Relaxed point defects in Ag3InGa2Se6 (I-4)

Each is one defect in a periodic cell, named by the atoms that it adds and removes. Nearby atoms may have rearranged, and its site needn't be the most stable one. Unless it was free, the lattice is the bulk crystal's, which may come from another functional.

One interstitial H atom (Ag24Ga16HIn8Se48, charge +1), loosely relaxed in r2SCAN+rVV10:
97
Lattice="0 12.0545 0 12.0545 0 0 3.0136 3.0136 -16.8429" pbc="T T T"
Ag 3.032 3.012 -16.811
Ag 15.018 9.046 -16.808
Ag 9.044 15.061 -16.817
Ga 5.928 5.912 -16.74
Ag 9.484 9.372 -16.431
Se 7.514 4.653 -15.466
Se 13.556 4.679 -15.487
Se 10.507 7.236 -15.52
Se 4.479 7.346 -15.491
Se 7.501 10.712 -15.465
Se 13.523 10.736 -15.492
Se 4.511 13.349 -15.496
Se 10.531 13.369 -15.493
Ag 11.938 9.029 -14.212
Ag 5.957 2.997 -14.093
Ag 12.019 3.012 -14.114
Ga 2.971 6.02 -14.119
Ga 8.99 5.994 -14.091
Ag 5.969 9.015 -14.095
Ga 2.992 12.04 -14.135
Ga 9.027 12.061 -14.119
Se 4.367 4.609 -12.765
Se 10.406 4.587 -12.762
Se 7.641 7.477 -12.782
Se 13.644 7.51 -12.835
Se 4.373 10.618 -12.773
Se 10.412 10.62 -12.776
Se 7.641 13.501 -12.787
Se 13.676 13.499 -12.799
Ag 6.012 6.04 -11.306
Ag 12.066 6.057 -11.338
In 2.982 9.036 -11.255
Ag 6.013 12.064 -11.321
Ag 12.056 12.068 -11.321
In 2.991 3.011 -11.247
In 9.026 3.004 -11.234
In 9.032 9.043 -11.237
Se 7.418 4.431 -9.788
Se 13.434 4.431 -9.798
Se 4.585 7.626 -9.786
Se 10.63 7.616 -9.786
Se 7.415 10.459 -9.792
Se 13.445 10.458 -9.788
Se 10.626 13.637 -9.78
Se 4.596 13.651 -9.789
Ga 6.003 3.016 -8.443
Ga 12.03 3.015 -8.441
Ag 2.982 6.021 -8.412
Ag 9.018 6.032 -8.405
Ga 5.998 9.049 -8.442
Ga 12.033 9.044 -8.441
Ag 9.016 12.047 -8.398
Ag 2.989 12.058 -8.409
Se 1.397 1.621 -7.072
Se 7.422 1.623 -7.077
Se 4.586 4.413 -7.074
Se 10.61 4.405 -7.069
Se 1.4 7.646 -7.074
Se 7.417 7.65 -7.076
Se 10.625 10.44 -7.068
Se 4.595 10.456 -7.068
In 6.011 6.024 -5.639
In 12.028 6.03 -5.644
In 6.021 12.064 -5.618
In 12.044 12.055 -5.621
Ag 3.006 2.998 -5.511
Ag 9.007 3.006 -5.498
Ag 3.001 9.047 -5.519
Ag 9.042 9.017 -5.515
Se 4.461 1.391 -4.052
Se 10.482 1.388 -4.08
Se 1.553 4.649 -4.086
Se 7.581 4.673 -4.071
Se 4.47 7.43 -4.073
Se 10.5 7.408 -4.067
Se 1.561 10.679 -4.072
Se 7.603 10.679 -4.096
Ga 2.921 6.135 -2.808
Ag 6.127 2.961 -2.72
Ag 12.027 3.031 -2.705
Ga 9.052 6.029 -2.732
Ag 12.059 9.044 -2.688
Ag 6.001 9.105 -2.716
Ga 3.009 12.049 -2.728
Ga 9.057 12.04 -2.744
Se 4.202 4.393 -1.477
Se 1.661 1.498 -1.381
Se 7.748 7.606 -1.432
Se 10.39 10.578 -1.359
Se 7.733 1.448 -1.348
Se 10.346 4.53 -1.349
Se 1.664 7.518 -1.321
Se 4.327 10.572 -1.343
H 4.877 5.301 -0.463
Ga 9.065 2.965 -0.035
Ga 3.016 9.047 -0.017
Ga 9.057 9.084 -0.02

One interstitial H atom (Ag24Ga16HIn8Se48, charge -1), loosely relaxed in r2SCAN+rVV10:
97
Lattice="0 12.0545 0 12.0545 0 0 3.0136 3.0136 -16.8429" pbc="T T T"
Ag 9.038 9.046 -16.828
Ag 15.039 9.048 -16.833
Ag 3.022 15.029 -16.836
Se 7.504 4.698 -15.503
Se 13.564 4.699 -15.543
Se 10.528 7.334 -15.513
Se 4.509 7.362 -15.514
Se 7.523 10.736 -15.503
Se 13.541 10.748 -15.502
Se 4.514 13.364 -15.472
Se 10.519 13.376 -15.515
Ag 12.063 3.008 -14.185
Ga 2.988 6.042 -14.176
Ga 9.014 6.022 -14.154
Ag 12.009 9.068 -14.155
Ag 6.002 3.027 -14.096
Ag 5.985 9.084 -14.128
Ga 3.008 12.03 -14.113
Ga 9.017 12.064 -14.139
Se 13.629 7.454 -12.863
Se 10.379 4.535 -12.842
Se 4.365 4.623 -12.791
Se 7.643 7.49 -12.825
Se 4.289 10.525 -12.76
Se 10.397 10.634 -12.783
Se 7.622 13.475 -12.767
Se 13.69 13.527 -12.806
Ag 11.984 5.999 -11.385
Ag 5.953 11.963 -11.373
Ag 11.964 12.178 -11.351
Ag 6.015 6.07 -11.339
In 2.988 3.049 -11.241
In 9.011 3.014 -11.244
In 9.009 9.054 -11.245
In 2.831 8.971 -11.128
Se 7.422 4.463 -9.793
Se 13.45 4.477 -9.779
Se 4.61 7.623 -9.76
Se 10.544 7.567 -9.821
H 13.51 7.776 -9.834
Se 7.424 10.49 -9.773
Se 13.485 10.705 -9.812
Se 4.642 13.678 -9.835
Se 10.578 13.682 -9.721
Ga 12.534 8.658 -8.874
Ga 6.06 2.997 -8.448
Ga 12.046 3.049 -8.429
Ga 6.006 9.057 -8.439
Ag 3.026 12.213 -8.359
Ag 3.008 6.034 -8.292
Ag 8.946 6.074 -8.336
Ag 9.147 11.884 -8.27
Se 10.894 10.259 -7.263
Se 7.48 1.568 -7.107
Se 4.648 4.379 -7.06
Se 10.63 4.467 -7.07
Se 4.587 10.487 -7.087
Se 1.373 1.686 -6.999
Se 7.413 7.724 -6.992
Se 1.503 7.647 -6.883
In 12 11.957 -5.727
In 6.029 6.026 -5.608
In 12.048 6.042 -5.573
Ag 9.194 9.223 -5.637
In 6.038 12.055 -5.619
Ag 3.034 3.047 -5.453
Ag 9.05 3.003 -5.541
Ag 3.122 9.121 -5.386
Se 10.49 1.332 -4.127
Se 4.478 1.374 -4.056
Se 7.608 4.638 -4.082
Se 10.433 7.437 -4.094
Se 1.539 10.708 -4.063
Se 7.617 10.655 -4.1
Se 1.535 4.636 -4.016
Se 4.488 7.38 -4.014
Ag 6.023 3.049 -2.687
Ag 11.997 2.956 -2.702
Ga 2.989 6.03 -2.699
Ga 9.034 6.041 -2.729
Ag 12.036 9.033 -2.718
Ag 6.038 9.089 -2.684
Ga 2.994 12.066 -2.727
Ga 9.039 12.059 -2.746
Se 1.675 1.497 -1.355
Se 7.71 1.497 -1.379
Se 10.353 4.532 -1.371
Se 1.669 7.538 -1.351
Se 7.703 7.525 -1.358
Se 4.315 10.567 -1.355
Se 10.347 10.558 -1.369
Se 4.322 4.535 -1.341
Ag 6.014 0.018 -0.002
Ga 2.992 3.015 -0.012
Ga 9.031 3.013 -0.03
Ga 2.999 9.047 -0.007
Ga 9.026 9.046 -0.02

One interstitial H atom (Ag54Ga36HIn18Se108, atomic moments summing to 0.7 μB), relaxed in r2SCAN+rVV10:
217
Lattice="18.0818 0 0 0 18.0818 0 9.0409 9.0409 16.8429" pbc="T T T"
Ag 18.075 0.013 0.013
Ga 3.008 3.021 0.002
Ga 15.055 3.005 0.016
Ag 6.028 6.03 0.017
Ag 12.059 5.97 0.012
Ag 18.078 6.029 -0.001
Ag 6.035 12.052 0.002
Ag 12.064 18.069 -0.002
Se 4.523 1.697 1.349
Se 10.559 1.695 1.322
Se 1.487 4.333 1.349
Se 7.532 4.334 1.349
Se 4.514 7.718 1.344
Se 10.559 7.7 1.323
Se 16.572 7.711 1.344
Se 1.494 10.358 1.341
Se 7.529 10.35 1.34
Se 4.528 13.744 1.344
Se 10.549 13.715 1.299
Se 16.583 13.749 1.34
Se 1.515 16.391 1.325
Se 7.51 16.373 1.325
Se 13.566 16.38 1.344
Se 16.559 1.675 1.366
Se 13.55 4.304 1.388
Se 13.565 10.359 1.357
Ag 8.968 18.139 2.616
Ga 6.026 3.017 2.705
Ga 12.048 2.97 2.747
Ga 18.069 3.007 2.705
Ag 2.999 6.029 2.695
Ag 9.045 6.029 2.697
Ag 15.072 6.02 2.706
Ga 6.024 9.035 2.696
Ga 12.049 9.026 2.685
Ga 18.071 9.038 2.692
Ag 3.003 12.055 2.689
Ag 9.017 12.068 2.689
Ag 15.053 12.085 2.706
Ga 6.027 15.061 2.71
Ga 12.03 15.054 2.652
Ga 18.092 15.078 2.682
Ag 3.011 18.078 2.689
Ag 14.973 18.141 2.745
Se 10.619 16.527 3.917
Se 4.646 10.485 4.047
Se 10.649 10.463 4.025
Se 16.694 10.489 4.043
Se 16.719 16.557 4.001
Se 19.473 19.66 4.047
Se 10.66 4.448 4.061
Se 16.68 4.428 4.075
Se 4.642 4.461 4.051
Se 7.407 7.596 4.051
Se 13.426 7.594 4.053
Se 19.445 7.597 4.052
Se 7.422 13.646 4.077
Se 13.39 13.63 4.051
Se 19.458 13.635 4.053
Se 4.649 16.513 4.057
Se 7.405 19.67 4.074
Se 13.303 19.567 4.154
Ag 15.188 14.964 5.382
Ag 3.023 3.01 5.514
Ag 9.064 2.997 5.547
Ag 3.011 9.036 5.498
Ag 9.035 9.033 5.522
Ag 15.083 9.022 5.497
Ag 3.02 15.061 5.514
Ag 9.107 15.106 5.509
Ag 15.014 21.006 5.465
In 6.029 6.023 5.587
In 12.05 6.014 5.588
In 18.065 6.022 5.585
In 12.033 12.013 5.564
In 18.094 12.04 5.582
In 6.035 12.051 5.584
In 6.041 18.072 5.599
In 18.096 18.091 5.585
In 11.939 17.879 5.722
H 11.145 16.293 6.939
Se 13.684 4.606 7.034
Se 19.704 4.632 7.041
Se 13.663 10.635 7.034
Se 13.952 16.713 6.96
Se 7.632 4.61 7.063
Se 4.424 7.447 7.052
Se 10.454 7.437 7.061
Se 16.485 7.449 7.07
Se 7.616 10.618 7.069
Se 19.691 10.63 7.062
Se 10.427 13.401 7.052
Se 4.431 13.465 7.06
Se 16.507 13.462 7.065
Se 7.658 16.67 7.071
Se 19.696 16.673 7.055
Se 4.434 19.497 7.062
Se 10.458 19.506 7.115
Se 16.548 19.56 7.065
Ag 12.015 15.301 8.097
Ga 9.042 6.026 8.416
Ga 15.065 6.029 8.406
Ga 21.09 6.048 8.412
Ag 12.045 9.057 8.425
Ga 9.024 12.013 8.443
Ga 21.104 12.05 8.413
Ga 15.006 12.107 8.387
Ag 6.026 15.084 8.422
Ag 18.087 15.087 8.436
Ga 21.103 18.089 8.417
Ag 6.022 21.106 8.445
Ag 12.088 21.12 8.442
Ag 6.012 9.025 8.451
Ag 18.034 9.097 8.454
Ga 9.038 18.096 8.457
Ga 15.189 18.136 8.451
Ag 18.123 21.153 8.452
Se 13.553 13.627 9.62
Se 7.635 7.428 9.792
Se 13.652 7.439 9.768
Se 19.669 7.458 9.767
Se 10.461 10.652 9.814
Se 16.414 10.722 9.787
Se 22.51 10.653 9.795
Se 7.629 13.465 9.779
Se 19.689 13.459 9.774
Se 10.449 16.685 9.835
Se 16.538 16.697 9.834
Se 22.508 16.68 9.788
Se 7.607 19.488 9.814
Se 13.685 19.48 9.776
Se 19.696 19.499 9.784
Se 10.453 22.704 9.787
Se 16.479 22.723 9.791
Se 22.499 22.721 9.783
In 15.049 9.059 11.237
In 15.033 15.088 11.207
In 21.098 15.063 11.246
In 15.072 21.105 11.248
In 9.043 9.033 11.266
In 21.09 9.042 11.25
Ag 12.131 12.144 11.25
Ag 18.092 12.06 11.326
Ag 24.116 12.068 11.332
In 9.042 15.047 11.274
Ag 12.08 18.103 11.345
In 9.033 21.103 11.253
In 21.101 21.107 11.255
Ag 12.064 24.114 11.324
Ag 18.096 24.126 11.333
Ag 24.105 24.11 11.333
Ag 18.139 18.11 11.374
Ag 24.098 18.07 11.362
Se 16.608 13.696 12.742
Se 10.622 7.657 12.792
Se 16.634 7.682 12.763
Se 22.663 7.664 12.786
Se 7.47 10.425 12.789
Se 19.52 10.429 12.781
Se 13.476 10.455 12.758
Se 10.625 13.664 12.79
Se 22.668 13.688 12.788
Se 7.469 16.435 12.802
Se 19.542 16.435 12.802
Se 13.501 16.451 12.797
Se 10.611 19.72 12.782
Se 16.639 19.717 12.783
Se 22.664 19.722 12.795
Se 7.472 22.486 12.794
Se 13.499 22.479 12.783
Se 19.525 22.484 12.788
Ga 24.107 9.045 14.135
Ga 12.055 9.063 14.127
Ga 18.069 9.055 14.126
Ag 15.057 12.069 14.139
Ag 21.093 12.059 14.141
Ga 12.052 15.066 14.136
Ga 18.057 15.064 14.113
Ag 9.035 18.09 14.144
Ga 12.055 21.098 14.131
Ga 18.077 21.099 14.128
Ga 24.113 21.1 14.137
Ag 15.075 24.125 14.13
Ag 9.031 12.061 14.163
Ga 24.103 15.062 14.153
Ag 15.071 18.094 14.156
Ag 21.106 18.081 14.161
Ag 9.045 24.12 14.159
Ag 21.088 24.123 14.159
Se 10.73 10.544 15.501
Se 22.781 10.543 15.492
Se 16.75 10.556 15.484
Se 13.375 13.574 15.503
Se 19.386 13.568 15.47
Se 25.419 13.561 15.513
Se 10.724 16.568 15.486
Se 16.751 16.562 15.487
Se 22.775 16.552 15.513
Se 13.373 19.598 15.494
Se 19.394 19.588 15.481
Se 25.427 19.594 15.496
Se 10.738 22.598 15.49
Se 16.749 22.597 15.477
Se 22.785 22.598 15.488
Se 13.385 25.638 15.477
Se 19.389 25.635 15.488
Se 25.432 25.632 15.494
Ag 15.066 9.058 16.841
Ga 18.082 12.061 16.833
Ga 12.047 18.081 16.831
Ga 18.083 18.07 16.831
Ga 24.104 18.077 16.837
Ag 9.044 21.101 16.839
Ag 21.115 21.061 16.817
Ga 12.073 24.112 16.823
Ga 18.077 24.104 16.822
Ga 24.111 24.109 16.828

One interstitial Na atom (Ag24Ga16In8NaSe48, charge +1), relaxed in r2SCAN+rVV10:
97
Lattice="0 12.0545 0 12.0545 0 0 3.0136 3.0136 -16.8429" pbc="T T T"
Ag 3.07 9.03 -16.82
Ag 9.107 9.074 -16.764
Se 10.523 7.168 -15.593
Se 4.565 13.377 -15.565
Se 7.516 4.639 -15.501
Se 13.585 4.641 -15.479
Se 4.544 7.312 -15.51
Se 7.541 10.723 -15.463
Se 13.547 10.723 -15.548
Se 10.541 13.387 -15.529
Ag 11.26 9.398 -14.659
Ga 3.023 6.01 -14.163
Ga 3.083 12.079 -14.239
Ga 9.007 12.123 -14.153
Ag 5.942 3.043 -14.108
Ag 11.998 3.002 -14.113
Ga 9.02 5.943 -14.148
Ag 5.934 9.076 -14.128
Se 7.689 7.506 -12.885
Se 13.714 7.545 -12.898
Se 13.713 13.483 -12.835
Se 7.631 13.551 -12.803
Se 4.386 4.627 -12.739
Se 10.445 4.608 -12.742
Na 13.188 10.355 -12.746
Se 4.34 10.617 -12.736
Se 10.386 10.803 -12.648
Ag 6.16 6.033 -11.383
Ag 12.144 6.133 -11.39
In 9.06 9 -11.27
Ag 6.045 12.074 -11.342
In 3.028 3.005 -11.242
In 9.055 3.013 -11.249
In 3.204 8.781 -11.182
Ag 12.279 12.367 -10.941
Se 7.449 4.411 -9.778
Se 13.413 4.407 -9.84
Se 10.645 7.583 -9.796
Se 13.546 10.312 -9.837
Se 7.4 10.395 -9.842
Se 4.62 13.636 -9.786
Se 4.731 7.448 -9.667
Se 10.537 13.668 -9.64
Ag 2.979 12.03 -8.454
Ga 6.037 2.994 -8.426
Ga 12.049 3.033 -8.393
Ag 2.941 5.913 -8.372
Ag 9.028 6.007 -8.384
Ga 6.071 9.012 -8.382
Ga 12.059 8.99 -8.437
Ag 8.928 11.927 -8.368
Se 1.446 1.616 -7.084
Se 7.454 1.601 -7.057
Se 4.643 4.398 -7.053
Se 1.441 7.627 -7.062
Se 4.621 10.443 -7.099
Se 10.687 10.442 -7.101
Se 10.66 4.442 -7.032
Se 7.496 7.643 -7.012
In 6.061 6.01 -5.59
In 12.101 6.022 -5.569
In 6.041 12.034 -5.609
In 12.1 12.047 -5.621
Ag 3.054 2.988 -5.498
Ag 9.06 3.009 -5.506
Ag 3.064 9.035 -5.514
Ag 9.15 9.043 -5.494
Se 4.495 1.361 -4.06
Se 10.511 1.358 -4.099
Se 1.604 4.612 -4.054
Se 4.475 7.386 -4.071
Se 7.619 10.634 -4.098
Se 1.597 10.655 -4.08
Se 7.614 4.62 -4.048
Se 10.529 7.392 -4.032
Ga 9.065 12.02 -2.768
Ag 6.023 3.005 -2.66
Ag 12.049 2.989 -2.704
Ga 3.047 5.997 -2.714
Ga 9.067 6.001 -2.718
Ag 6.038 9.025 -2.713
Ag 12.094 9.044 -2.677
Ga 3.041 12.034 -2.732
Se 1.734 1.506 -1.392
Se 7.768 1.475 -1.411
Se 1.721 7.508 -1.364
Se 7.734 7.518 -1.372
Se 4.378 10.551 -1.366
Se 10.398 10.567 -1.37
Se 10.409 4.528 -1.343
Se 4.386 4.551 -1.317
Ga 9.137 2.935 -0.066
Ga 3.073 9.01 -0.051
Ga 9.04 9.075 -0.063
Ag 0.047 0.036 -0.033
Ag 6.062 0.041 -0.034
Ga 3.057 3.001 -0.025

One interstitial Cu atom (Ag54CuGa36In18Se108, charge +1), relaxed in r2SCAN+rVV10:
217
Lattice="18.0818 0 0 0 18.0818 0 9.0409 9.0409 16.8429" pbc="T T T"
Ag 18.081 0.032 0.004
Ga 15.069 3.013 0.001
Ag 6.027 6.025 0.014
Ag 12.052 6.023 0.005
Ag 18.078 6.022 0.012
Ga 15.059 9.04 -0.001
Se 4.531 1.705 1.333
Se 7.537 4.342 1.349
Se 13.559 4.336 1.348
Se 4.516 7.71 1.347
Se 10.561 7.725 1.349
Se 16.577 7.722 1.343
Se 7.525 10.345 1.339
Se 4.541 13.742 1.336
Se 10.497 13.699 1.298
Se 16.629 13.801 1.315
Se 13.511 16.332 1.313
Se 1.559 16.43 1.304
Se 7.515 16.386 1.34
Se 10.538 1.702 1.357
Se 16.556 1.67 1.365
Se 1.493 4.321 1.351
Se 1.519 10.352 1.363
Se 13.576 10.381 1.366
Ga 6.024 3.026 2.696
Ga 12.065 3.006 2.698
Ga 18.071 2.999 2.701
Ag 2.989 6.033 2.697
Ag 9.058 6.024 2.704
Ag 15.074 6.031 2.705
Ga 6.03 9.02 2.698
Ga 12.06 9.049 2.7
Ga 18.068 9.049 2.7
Ag 3.071 12.024 2.681
Ag 9.002 12.032 2.708
Ag 15.058 12.13 2.708
Ga 6.025 15.066 2.709
Ga 11.9 15.055 2.681
Ga 18.239 15.074 2.687
Ag 15.079 18.004 2.708
Ag 3.06 18.101 2.706
Ag 8.992 18.11 2.672
Cu 15.068 15.067 2.817
Se 4.634 4.461 4.046
Se 16.685 10.518 4.031
Se 13.446 19.613 4.027
Se 19.46 19.634 4.048
Se 10.687 4.44 4.059
Se 16.699 4.442 4.056
Se 7.417 7.589 4.053
Se 13.433 7.603 4.052
Se 19.443 7.608 4.058
Se 4.661 10.455 4.068
Se 10.674 10.493 4.052
Se 7.401 13.621 4.063
Se 19.521 13.589 4.057
Se 13.327 13.652 4.052
Se 4.649 16.504 4.068
Se 10.614 16.536 4.054
Se 16.809 16.478 4.055
Se 7.393 19.669 4.063
Ag 3.018 3.008 5.504
Ag 9.038 3.019 5.517
Ag 15.03 3.019 5.483
Ag 3.005 9.031 5.517
Ag 9.029 9.045 5.512
Ag 15.096 9.027 5.482
Ag 3.027 15.071 5.537
Ag 9.015 15.059 5.527
Ag 15.064 15.068 5.503
In 6.024 6.022 5.582
In 12.051 6.031 5.585
In 18.08 6.018 5.585
In 6.029 12.041 5.596
In 18.083 12.052 5.588
In 6.026 18.087 5.595
In 12.049 18.078 5.583
In 12.034 11.988 5.665
In 18.1 18.143 5.667
Se 19.689 4.605 7.048
Se 16.471 13.474 7.045
Se 13.665 16.665 7.045
Se 7.628 4.612 7.056
Se 13.656 4.615 7.05
Se 4.425 7.439 7.054
Se 10.446 7.446 7.051
Se 16.479 7.437 7.054
Se 7.638 10.641 7.069
Se 13.703 10.615 7.067
Se 19.687 10.642 7.056
Se 4.429 13.462 7.066
Se 10.445 13.469 7.068
Se 7.63 16.672 7.065
Se 19.687 16.663 7.075
Se 4.415 19.493 7.062
Se 10.449 19.492 7.052
Se 16.435 19.523 7.069
Ga 9.04 6.027 8.407
Ga 15.066 6.025 8.408
Ga 21.097 6.023 8.403
Ag 6.026 9.035 8.431
Ag 12.051 9.035 8.426
Ag 18.078 9.039 8.421
Ga 9.03 12.058 8.437
Ga 15.076 12.069 8.433
Ga 21.097 12.055 8.42
Ag 6.022 15.074 8.429
Ag 12.052 15.083 8.419
Ag 18.068 15.059 8.433
Ga 9.043 18.082 8.42
Ga 15.057 18.074 8.433
Ga 21.107 18.078 8.434
Ag 6.023 21.096 8.428
Ag 12.047 21.105 8.415
Ag 18.08 21.108 8.431
Se 7.629 7.426 9.78
Se 13.662 7.432 9.778
Se 19.68 7.426 9.768
Se 22.508 10.645 9.779
Se 10.458 10.651 9.779
Se 16.492 10.658 9.78
Se 7.622 13.469 9.788
Se 13.652 13.47 9.775
Se 19.683 13.461 9.78
Se 10.454 16.677 9.784
Se 16.478 16.674 9.783
Se 22.516 16.676 9.795
Se 7.629 19.489 9.778
Se 13.638 19.485 9.777
Se 19.678 19.486 9.775
Se 10.456 22.71 9.775
Se 16.473 22.706 9.784
Se 22.504 22.703 9.777
In 9.041 9.039 11.237
In 15.072 9.048 11.239
In 21.088 9.034 11.234
In 9.046 21.1 11.238
In 15.06 21.089 11.241
In 21.091 21.095 11.239
Ag 12.058 12.056 11.327
Ag 18.094 12.051 11.335
Ag 24.094 12.068 11.323
In 9.044 15.069 11.254
In 15.066 15.068 11.257
In 21.093 15.067 11.252
Ag 12.047 18.088 11.336
Ag 18.089 18.078 11.328
Ag 24.132 18.076 11.336
Ag 12.061 24.113 11.322
Ag 18.092 24.1 11.323
Ag 24.105 24.103 11.322
Se 10.615 7.662 12.772
Se 16.659 7.669 12.761
Se 22.661 7.656 12.773
Se 7.472 10.433 12.765
Se 13.505 10.426 12.778
Se 19.537 10.419 12.785
Se 10.619 13.686 12.781
Se 16.641 13.681 12.78
Se 22.663 13.69 12.791
Se 7.477 16.445 12.797
Se 19.523 16.45 12.785
Se 13.497 16.457 12.785
Se 10.601 19.716 12.786
Se 16.634 19.707 12.771
Se 22.662 19.703 12.767
Se 7.475 22.478 12.778
Se 13.487 22.47 12.774
Se 19.525 22.47 12.781
Ga 12.058 9.042 14.118
Ga 18.087 9.045 14.128
Ga 24.102 9.054 14.095
Ag 9.045 12.057 14.141
Ag 21.098 12.053 14.145
Ga 12.058 15.071 14.132
Ga 18.078 15.068 14.13
Ga 24.11 15.065 14.141
Ag 21.094 18.082 14.147
Ga 12.05 21.091 14.129
Ga 18.073 21.09 14.12
Ga 24.115 21.077 14.098
Ag 9.051 24.113 14.132
Ag 15.074 24.12 14.093
Ag 21.084 24.113 14.136
Ag 15.068 12.058 14.153
Ag 9.039 18.085 14.155
Ag 15.074 18.082 14.154
Se 10.738 10.539 15.481
Se 16.765 10.539 15.492
Se 22.797 10.537 15.488
Se 13.378 13.573 15.493
Se 19.407 13.569 15.487
Se 25.434 13.559 15.496
Se 10.724 16.56 15.494
Se 16.757 16.56 15.495
Se 22.783 16.569 15.495
Se 13.367 19.59 15.489
Se 19.394 19.592 15.482
Se 25.418 19.596 15.491
Se 10.733 22.604 15.492
Se 16.73 22.588 15.462
Se 22.774 22.568 15.465
Se 13.399 25.623 15.462
Se 19.398 25.61 15.496
Se 25.445 25.65 15.466
Ga 24.112 24.107 16.716
Ag 15.063 9.048 16.839
Ag 21.044 9.116 16.782
Ga 12.05 12.061 16.828
Ga 18.081 12.064 16.83
Ga 12.051 18.07 16.831
Ga 18.085 18.072 16.833
Ag 9.092 21.019 16.784
Ag 15.07 21.073 16.836
Ag 21.098 21.059 16.835
Ga 12.096 24.106 16.812
Ga 18.036 24.101 16.812

One interstitial Mg atom (Ag24Ga16In8MgSe48, charge +2), loosely relaxed in r2SCAN+rVV10:
97
Lattice="0 12.0545 0 12.0545 0 0 3.0136 3.0136 -16.8429" pbc="T T T"
Se 10.52 13.311 -15.561
Se 4.547 13.404 -15.568
Se 7.508 4.704 -15.479
Se 13.544 4.703 -15.507
Se 4.529 7.32 -15.48
Se 10.526 7.338 -15.535
Se 7.479 10.685 -15.548
Se 13.57 10.751 -15.542
Ga 2.985 6.024 -14.158
Ga 9.049 6.011 -14.168
Ga 3.182 12.042 -14.179
Ga 8.855 12.048 -14.173
Ag 5.994 3.024 -14.133
Ag 12.081 2.987 -14.139
Ag 6.027 8.996 -14.118
Ag 11.944 9.008 -14.089
Mg 12.046 12.033 -13.937
Se 4.356 4.578 -12.797
Se 10.424 4.554 -12.826
Se 7.676 7.446 -12.793
Se 13.68 7.5 -12.822
Se 4.435 10.584 -12.776
Se 7.614 13.526 -12.783
Se 13.797 13.466 -12.764
Se 10.286 10.639 -12.735
Ag 12.045 6.031 -11.413
Ag 6.008 6.01 -11.349
Ag 6.035 12.054 -11.305
In 9.026 3.044 -11.247
In 3.025 9.009 -11.242
In 3.059 3.137 -11.107
In 8.971 8.888 -11.1
Ag 12.064 12.068 -11.144
Se 7.418 4.44 -9.793
Se 13.39 4.47 -9.776
Se 4.624 7.603 -9.791
Se 10.702 7.572 -9.76
Se 7.421 10.446 -9.77
Se 13.492 10.421 -9.763
Se 4.617 13.645 -9.78
Se 10.598 13.677 -9.759
Ga 6.041 3.006 -8.417
Ga 12.029 3.017 -8.393
Ag 3.005 6.023 -8.408
Ag 9.017 6.027 -8.396
Ga 5.995 9.032 -8.404
Ga 12.07 9.029 -8.386
Ag 9.037 12.026 -8.386
Ag 3.009 12.064 -8.388
Se 1.411 1.619 -7.07
Se 7.441 1.591 -7.075
Se 4.604 4.404 -7.086
Se 10.614 4.421 -7.057
Se 7.423 7.634 -7.064
Se 4.586 10.44 -7.061
Se 10.646 10.436 -7.06
Se 1.435 7.632 -7.047
In 6.011 6.011 -5.611
In 12.061 6.014 -5.609
In 6.009 12.054 -5.612
In 12.06 12.058 -5.605
Ag 3.022 3.01 -5.508
Ag 9.023 2.997 -5.52
Ag 3.011 9.039 -5.477
Ag 9.037 9.026 -5.521
Se 4.466 1.39 -4.068
Se 10.498 1.403 -4.082
Se 1.559 4.624 -4.074
Se 7.571 4.612 -4.083
Se 4.449 7.39 -4.067
Se 10.485 7.4 -4.087
Se 1.572 10.685 -4.066
Se 7.6 10.675 -4.098
Ga 9.047 5.988 -2.788
Ag 6.028 9.045 -2.753
Ga 9.033 12.077 -2.781
Ag 6.024 3.001 -2.665
Ag 12.058 3.012 -2.677
Ga 2.998 6.006 -2.737
Ag 12.053 9.039 -2.734
Ga 3.025 12.065 -2.732
Se 1.697 1.491 -1.36
Se 7.726 1.479 -1.362
Se 4.324 4.526 -1.362
Se 10.35 4.529 -1.368
Se 1.661 7.52 -1.383
Se 7.688 7.48 -1.432
Se 4.359 10.545 -1.384
Se 10.388 10.593 -1.412
Ga 9.047 9.02 -0.243
Ag 5.955 0.085 -0.064
Ag 0.07 5.919 -0.064
Ga 3.011 9.034 -0.082
Ag 12.044 0.037 0
Ga 3.013 3.008 -0.028
Ga 9.037 3.01 -0.034
Ag 6.019 6.019 -0.02
